Relaxed structures: R-3m KErTe2(0001) on P42/mnm TiO2(100)

4 cells of KErTe2(0001) on 5 of TiO2(100), with [11-20] along [010]; the film is strained by +3.6% and −3.6% in the plane and +0.2% along its normal. The learned potential PET-MAD placed the film on the substrate, for up to three pairs of terminations. DFT then relaxed up to 6 Å on each side of the interface, with the rest of the substrate held and the rest of the film rigid, and the same atoms of each slab alone.

The interface (12 Er, 12 K, 80 O, 24 Te and 40 Ti atoms), relaxed in r2SCAN+rVV10:
168
Lattice="0 4.5875 0 -14.787 0 0 0 0 57.6" pbc="T T F"
O -11.831 1.715 6.804
O -8.874 1.715 6.804
O -5.917 1.715 6.804
O -2.959 1.715 6.804
O -0.002 1.715 6.804
Ti -13.312 2.211 7.779
Ti -10.354 2.211 7.779
Ti -7.397 2.211 7.779
Ti -4.44 2.211 7.779
Ti -1.482 2.211 7.779
O -14.784 3.413 8.56
O -11.827 3.413 8.56
O -8.87 3.413 8.56
O -5.912 3.413 8.56
O -2.955 3.413 8.56
O -13.307 1.005 9.147
O -10.35 1.005 9.147
O -7.393 1.005 9.147
O -4.435 1.005 9.147
O -1.478 1.005 9.147
Ti -11.839 4.555 10.02
Ti -8.882 4.555 10.02
Ti -5.924 4.555 10.02
Ti -2.967 4.555 10.02
Ti -0.01 4.555 10.02
O -13.309 3.74 10.915
O -10.352 3.74 10.915
O -7.394 3.74 10.915
O -4.437 3.74 10.915
O -1.479 3.74 10.915
O -11.829 1.45 11.429
O -8.872 1.45 11.429
O -5.914 1.45 11.429
O -2.957 1.45 11.429
O 0 1.45 11.429
Ti -13.308 2.294 12.334
Ti -10.351 2.294 12.334
Ti -7.394 2.294 12.334
Ti -4.436 2.294 12.334
Ti -1.479 2.294 12.334
O -11.83 3.192 13.232
O -8.872 3.192 13.232
O -5.915 3.192 13.232
O -2.957 3.192 13.232
O 0 3.192 13.232
O -13.308 0.898 13.73
O -10.351 0.898 13.73
O -7.394 0.898 13.73
O -4.436 0.898 13.73
O -1.479 0.898 13.73
Ti -11.83 0 14.627
Ti -8.872 0 14.627
Ti -5.915 0 14.627
Ti -2.957 0 14.627
Ti 0 0 14.627
O -13.308 3.689 15.525
O -10.351 3.689 15.525
O -7.394 3.689 15.525
O -4.436 3.689 15.525
O -1.479 3.689 15.525
O -11.83 1.396 16.023
O -8.872 1.396 16.023
O -5.915 1.396 16.023
O -2.957 1.396 16.023
O 0 1.396 16.023
Ti -13.308 2.294 16.921
Ti -10.351 2.294 16.921
Ti -7.394 2.294 16.921
Ti -4.436 2.294 16.921
Ti -1.479 2.294 16.921
O -11.83 3.192 17.819
O -8.872 3.192 17.819
O -5.915 3.192 17.819
O -2.957 3.192 17.819
O 0 3.192 17.819
O -13.308 0.898 18.317
O -10.351 0.898 18.317
O -7.394 0.898 18.317
O -4.436 0.898 18.317
O -1.479 0.898 18.317
Ti -11.83 0 19.215
Ti -8.872 0 19.215
Ti -5.915 0 19.215
Ti -2.957 0 19.215
Ti 0 0 19.215
O -13.311 3.723 20.132
O -10.349 3.723 20.131
O -7.394 3.726 20.137
O -4.436 3.73 20.131
O -1.476 3.725 20.137
O -5.923 1.431 20.648
O -2.948 1.428 20.65
O -11.831 1.419 20.651
O -8.866 1.429 20.651
O -0.004 1.429 20.651
Ti -13.313 2.279 21.51
Ti -10.342 2.278 21.504
Ti -7.393 2.292 21.527
Ti -4.437 2.275 21.503
Ti -1.475 2.288 21.522
O -14.781 3.307 22.437
O -11.83 3.302 22.394
O -8.878 3.31 22.429
O -5.907 3.309 22.423
O -2.961 3.306 22.415
O -13.314 1.118 23.007
O -10.349 1.127 23.006
O -7.395 1.115 23.014
O -4.434 1.13 22.988
O -1.471 1.113 23.017
Ti -2.939 4.547 23.731
Ti -11.832 4.552 23.694
Ti -8.869 4.515 23.793
Ti -5.932 4.541 23.756
Ti 0.001 4.505 23.809
O -13.264 4.039 24.791
O -7.385 4.003 24.761
O -1.499 4.002 24.769
O -10.385 4.051 24.784
O -4.428 4.139 24.817
K -11.671 2.592 26.689
K -4.112 2.425 26.765
Te -10.433 0.215 28.996
Te -3.019 0.171 29.032
Te -14.178 2.481 29.001
Te -6.765 2.479 28.988
Er -12.98 0.19 30.655
Er -5.591 0.186 30.658
Er -9.259 2.494 30.671
Er -1.863 2.475 30.701
Te -8.086 0.189 32.405
Te -0.693 0.189 32.405
Te -11.783 2.483 32.405
Te -4.389 2.483 32.405
K -10.523 0.189 34.764
K -3.13 0.189 34.764
K -14.22 2.483 34.764
K -6.827 2.483 34.764
Te -12.96 0.189 37.125
Te -5.566 0.189 37.125
Te -9.263 2.483 37.125
Te -1.869 2.483 37.125
Er -8.057 0.19 38.827
Er -0.664 0.19 38.827
Er -11.754 2.484 38.827
Er -4.361 2.484 38.827
Te -10.551 0.189 40.528
Te -3.157 0.189 40.528
Te -14.248 2.483 40.528
Te -6.854 2.483 40.528
K -12.988 0.189 42.888
K -5.594 0.189 42.888
K -9.291 2.483 42.888
K -1.897 2.483 42.888
Te -8.031 0.189 45.248
Te -0.637 0.189 45.248
Te -11.727 2.483 45.248
Te -4.334 2.483 45.248
Er -10.522 0.188 46.995
Er -3.129 0.188 46.995
Er -14.251 2.48 46.958
Er -6.858 2.48 46.958
Te -13.09 0.186 48.706
Te -5.697 0.186 48.706
Te -9.304 2.482 48.723
Te -1.91 2.482 48.723
K -11.89 2.478 50.717
K -4.497 2.478 50.717

The strained slab of R-3m KErTe2(0001) alone (12 Er, 12 K and 24 Te atoms), relaxed in r2SCAN+rVV10:
48
Lattice="0 4.5875 0 -14.787 0 0 0 0 38.4" pbc="T T F"
K -11.576 2.483 7.391
K -4.183 2.483 7.391
Te -10.382 0.19 9.386
Te -2.989 0.19 9.386
Te -14.177 2.484 9.355
Te -6.783 2.484 9.355
Er -12.963 0.189 11.044
Er -5.569 0.189 11.044
Er -9.227 2.483 11.103
Er -1.833 2.483 11.102
Te -8.061 0.19 12.775
Te -0.668 0.19 12.775
Te -11.758 2.484 12.775
Te -4.364 2.484 12.775
K -10.498 0.19 15.134
K -3.105 0.19 15.134
K -14.195 2.484 15.134
K -6.802 2.484 15.134
Te -12.935 0.19 17.495
Te -5.541 0.19 17.495
Te -9.238 2.484 17.495
Te -1.845 2.484 17.495
Er -8.033 0.192 19.197
Er -0.639 0.192 19.197
Er -11.729 2.485 19.197
Er -4.336 2.485 19.197
Te -10.526 0.19 20.898
Te -3.132 0.19 20.898
Te -14.223 2.484 20.898
Te -6.829 2.484 20.898
K -12.963 0.19 23.258
K -5.569 0.19 23.258
K -9.266 2.484 23.258
K -1.873 2.484 23.258
Te -8.006 0.19 25.618
Te -0.612 0.19 25.618
Te -11.703 2.484 25.618
Te -4.309 2.484 25.618
Er -14.226 2.481 27.328
Er -6.833 2.481 27.328
Er -10.497 0.189 27.365
Er -3.104 0.189 27.365
Te -13.065 0.187 29.075
Te -5.672 0.187 29.075
Te -9.279 2.483 29.093
Te -1.885 2.483 29.093
K -11.865 2.479 31.087
K -4.472 2.479 31.087
